Relaxed structures from a DFT study of F2 adsorbed on Ge(100)-(2×1), with one Cl on each dimer atom

They can include metastable forms and reference structures, such as a clean host or a free molecule. Learned potentials proposed many of the starting structures, and made any amorphous part.

A slab (Cl8F2Ge56H16), relaxed in r2SCAN+rVV10 with the first 32 atoms held:
82
Lattice="11.3135 0 0 0 11.3135 0 0 0 28" pbc="T T F"
H 3.676 0.848 5.005
H 9.331 0.846 5
H 4.809 1.98 5.005
H 10.467 1.982 5
H 0.846 3.675 5
H 6.505 3.676 5.005
H 1.982 4.811 5
H 7.637 4.809 5.005
H 3.675 6.503 5
H 9.333 6.505 5.005
H 4.811 7.639 5
H 10.465 7.637 5.005
H 0.848 9.333 5.005
H 6.503 9.331 5
H 1.98 10.465 5.005
H 7.639 10.467 5
Ge 2.828 0 5.937
Ge 8.485 0 5.937
Ge 0 2.828 5.937
Ge 5.657 2.828 5.937
Ge 2.828 5.657 5.937
Ge 8.485 5.657 5.937
Ge 0 8.485 5.937
Ge 5.657 8.485 5.937
Ge 1.414 1.414 7.351
Ge 7.071 1.414 7.351
Ge 4.243 4.243 7.351
Ge 9.899 4.243 7.351
Ge 1.414 7.071 7.351
Ge 7.071 7.071 7.351
Ge 4.243 9.899 7.351
Ge 9.899 9.899 7.351
Ge 11.294 0.019 8.758
Ge 2.809 2.848 8.757
Ge 8.505 2.808 8.757
Ge 0.02 5.637 8.757
Ge 5.637 5.676 8.757
Ge 2.847 8.466 8.757
Ge 8.466 8.504 8.757
Ge 5.676 11.294 8.757
Ge 4.243 1.415 10.092
Ge 7.07 4.241 10.091
Ge 9.9 7.071 10.093
Ge 1.414 9.899 10.094
Ge 9.899 1.414 10.243
Ge 1.415 4.243 10.242
Ge 4.242 7.071 10.243
Ge 7.072 9.899 10.242
Ge 2.829 0.001 11.466
Ge 5.657 2.828 11.467
Ge 8.484 5.656 11.463
Ge 0 8.484 11.469
Ge 8.486 -0.001 11.697
Ge 0.001 2.828 11.696
Ge 2.828 5.656 11.698
Ge 5.657 8.486 11.695
Ge 1.478 1.35 13.009
Ge 7.008 1.477 13.008
Ge 4.306 4.179 13.009
Ge 9.834 4.306 13.005
Ge 7.134 7.006 13.005
Ge 1.353 7.136 13.013
Ge 9.965 9.836 13.011
Ge 4.181 9.964 13.005
Ge 5.135 0.522 14.262
Ge 3.351 2.305 14.261
Ge 7.963 3.351 14.261
Ge 6.179 5.135 14.261
Ge 10.786 6.182 14.258
Ge 8.999 7.968 14.265
Ge 2.312 9.009 14.264
Ge 0.524 10.79 14.266
Cl 5.654 0.007 16.283
Cl 2.832 2.825 16.282
Cl 8.485 2.83 16.28
Cl 11.312 5.607 16.271
Cl 5.661 5.652 16.283
Cl 2.864 8.488 16.274
Cl 8.441 8.498 16.271
Cl 11.311 11.312 16.282
F 11.308 7.837 17.829
F 0.001 8.961 18.691

A slab (Cl8F2Ge56H16), relaxed in r2SCAN+rVV10 with the first 32 atoms held:
82
Lattice="11.3135 0 0 0 11.3135 0 0 0 28" pbc="T T F"
H 3.676 0.848 5.005
H 9.331 0.846 5
H 4.809 1.98 5.005
H 10.467 1.982 5
H 0.846 3.675 5
H 6.505 3.676 5.005
H 1.982 4.811 5
H 7.637 4.809 5.005
H 3.675 6.503 5
H 9.333 6.505 5.005
H 4.811 7.639 5
H 10.465 7.637 5.005
H 0.848 9.333 5.005
H 6.503 9.331 5
H 1.98 10.465 5.005
H 7.639 10.467 5
Ge 2.828 0 5.937
Ge 8.485 0 5.937
Ge 0 2.828 5.937
Ge 5.657 2.828 5.937
Ge 2.828 5.657 5.937
Ge 8.485 5.657 5.937
Ge 0 8.485 5.937
Ge 5.657 8.485 5.937
Ge 1.414 1.414 7.351
Ge 7.071 1.414 7.351
Ge 4.243 4.243 7.351
Ge 9.899 4.243 7.351
Ge 1.414 7.071 7.351
Ge 7.071 7.071 7.351
Ge 4.243 9.899 7.351
Ge 9.899 9.899 7.351
Ge 11.294 0.019 8.757
Ge 2.809 2.848 8.757
Ge 8.505 2.81 8.757
Ge 0.019 5.638 8.758
Ge 5.638 5.676 8.757
Ge 2.848 8.466 8.757
Ge 8.466 8.504 8.758
Ge 5.676 11.293 8.757
Ge 4.241 1.413 10.091
Ge 7.071 4.243 10.093
Ge 9.899 7.07 10.095
Ge 1.415 9.899 10.092
Ge 9.899 1.415 10.242
Ge 1.414 4.243 10.243
Ge 4.243 7.071 10.242
Ge 7.071 9.899 10.243
Ge 2.828 0 11.466
Ge 5.656 2.827 11.463
Ge 8.484 5.657 11.47
Ge 0.002 8.485 11.466
Ge 8.486 0 11.695
Ge -0.001 2.829 11.697
Ge 2.828 5.658 11.696
Ge 5.656 8.485 11.697
Ge 1.477 1.352 13.008
Ge 7.007 1.477 13.005
Ge 4.306 4.178 13.005
Ge 9.836 4.307 13.011
Ge 7.135 7.01 13.013
Ge 1.35 7.134 13.009
Ge 9.964 9.837 13.005
Ge 4.179 9.963 13.008
Ge 5.135 0.522 14.261
Ge 3.351 2.306 14.261
Ge 7.968 3.342 14.265
Ge 6.183 5.129 14.258
Ge 10.79 6.181 14.265
Ge 9.009 7.969 14.264
Ge 2.306 9.008 14.261
Ge 0.523 10.792 14.261
Cl 5.652 0.003 16.282
Cl 2.83 2.828 16.28
Cl 8.496 2.785 16.271
Cl 5.609 5.654 16.272
Cl 11.31 5.655 16.282
Cl 2.826 8.488 16.282
Cl 8.488 8.519 16.274
Cl 0.007 11.311 16.283
F 7.834 5.647 17.837
F 8.955 5.646 18.703

A slab (Cl8F2Ge56H16), relaxed in r2SCAN+rVV10 with the first 32 atoms held:
82
Lattice="11.3135 0 0 0 11.3135 0 0 0 28" pbc="T T F"
H 3.676 0.848 5.005
H 9.331 0.846 5
H 4.809 1.98 5.005
H 10.467 1.982 5
H 0.846 3.675 5
H 6.505 3.676 5.005
H 1.982 4.811 5
H 7.637 4.809 5.005
H 3.675 6.503 5
H 9.333 6.505 5.005
H 4.811 7.639 5
H 10.465 7.637 5.005
H 0.848 9.333 5.005
H 6.503 9.331 5
H 1.98 10.465 5.005
H 7.639 10.467 5
Ge 2.828 0 5.937
Ge 8.485 0 5.937
Ge 0 2.828 5.937
Ge 5.657 2.828 5.937
Ge 2.828 5.657 5.937
Ge 8.485 5.657 5.937
Ge 0 8.485 5.937
Ge 5.657 8.485 5.937
Ge 1.414 1.414 7.351
Ge 7.071 1.414 7.351
Ge 4.243 4.243 7.351
Ge 9.899 4.243 7.351
Ge 1.414 7.071 7.351
Ge 7.071 7.071 7.351
Ge 4.243 9.899 7.351
Ge 9.899 9.899 7.351
Ge 11.309 0.002 8.748
Ge 5.655 5.661 8.748
Ge 8.503 2.833 8.756
Ge 2.804 2.853 8.761
Ge 0.02 5.636 8.775
Ge 2.824 8.467 8.756
Ge 8.468 8.502 8.759
Ge 5.673 11.298 8.755
Ge 4.239 1.418 10.09
Ge 7.097 4.273 10.132
Ge 9.895 7.076 10.116
Ge 1.384 9.874 10.132
Ge 9.946 1.448 10.184
Ge 4.21 7.025 10.182
Ge 7.071 9.9 10.231
Ge 1.418 4.239 10.268
Ge 2.81 0.005 11.457
Ge 5.653 2.846 11.457
Ge 8.509 5.697 11.549
Ge 11.274 8.462 11.549
Ge 8.515 0.075 11.594
Ge 5.582 8.456 11.594
Ge 0.017 2.807 11.723
Ge 2.852 5.641 11.72
Ge 7.052 1.495 12.931
Ge 4.161 9.918 12.931
Ge 9.854 4.272 13.049
Ge 6.968 7.011 12.973
Ge 1.387 7.116 13.046
Ge 9.96 10.002 12.974
Ge 1.532 1.353 13.061
Ge 4.304 4.125 13.06
F 9.804 7.162 13.956
Ge 5.262 0.394 14.127
Ge 8.535 8.436 14.191
Ge 3.507 2.152 14.31
Ge 7.962 3.332 14.276
Ge 6.161 5.108 14.298
Ge 2.325 9.006 14.275
Ge 0.55 10.808 14.299
Ge 0.032 5.628 14.446
Cl 1.444 4.207 15.297
F 10.794 6.191 15.989
Cl 5.931 11.036 16.061
Cl 0.014 0.008 16.313
Cl 8.472 2.782 16.289
Cl 5.649 5.648 16.311
Cl 2.876 8.493 16.287
Cl 8.417 8.556 16.306
Cl 3.45 2.223 16.47
